Relaxed structures: WTeS on Mo0.25W0.75Se2

In the stack, the two sheets are strained by up to about 3% to share a cell.

The stack (Mo3S13Se24Te13W22), relaxed in r2SCAN+rVV10:
75
Lattice="11.7696 0 0 5.8848 10.1928 0 0 0 24.158" pbc="T T F"
Se 1.965 0 7.03
Se 7.846 0 7.034
Se 4.902 1.696 7.03
Se 10.787 1.701 7.03
Se 1.962 3.398 7.034
Se 7.85 3.398 7.03
Se 4.902 5.099 7.03
Se 10.787 5.094 7.03
Se 7.847 6.795 7.034
Se 13.735 6.795 7.03
Se 4.903 8.491 7.03
Se 10.787 8.497 7.03
Mo -0.001 0 8.663
W 5.877 0.001 8.666
W 2.946 1.693 8.665
W 8.83 1.705 8.665
Mo 5.885 3.398 8.665
W 11.761 3.398 8.666
W 2.947 5.103 8.666
W 8.832 5.089 8.666
W 5.878 6.794 8.665
Mo 11.77 6.795 8.666
W 8.832 8.501 8.664
W 14.715 8.487 8.665
Se 1.964 0.003 10.295
Se 4.902 1.699 10.303
Se 10.782 1.701 10.299
Se 7.85 3.397 10.304
Se 13.728 3.399 10.298
Se 4.905 5.097 10.302
Se 10.787 5.094 10.304
Se 7.851 6.795 10.294
Se 13.736 6.793 10.304
Se 4.903 8.487 10.296
Se 10.789 8.501 10.302
Se 13.73 10.191 10.299
S 6.193 3.568 13.75
S 5.291 0.428 13.752
S 8.46 1.218 13.752
S 11.631 2.001 13.756
S 3.028 2.782 13.753
S 9.363 4.352 13.75
S 12.533 5.136 13.75
S 3.929 5.922 13.753
S 7.096 6.704 13.758
S 10.268 7.484 13.754
S 13.436 8.273 13.751
S 16.605 9.059 13.76
S 8.007 9.838 13.762
W 0.31 0.171 15.262
W 3.481 0.954 15.261
W 6.647 1.738 15.258
W 9.817 2.523 15.259
W 12.987 3.307 15.261
W 4.384 4.091 15.26
W 7.553 4.873 15.26
W 10.721 5.657 15.26
W 13.89 6.443 15.26
W 5.288 7.227 15.261
W 8.458 8.009 15.262
W 11.627 8.794 15.26
W 14.794 9.579 15.26
Te 5.29 0.432 17.193
Te 8.458 1.215 17.192
Te 11.627 1.999 17.193
Te 3.026 2.784 17.193
Te 6.195 3.567 17.192
Te 9.364 4.351 17.193
Te 12.532 5.136 17.193
Te 3.932 5.92 17.193
Te 7.1 6.704 17.193
Te 10.269 7.488 17.193
Te 13.438 8.272 17.193
Te 16.606 9.056 17.193
Te 8.005 9.84 17.193
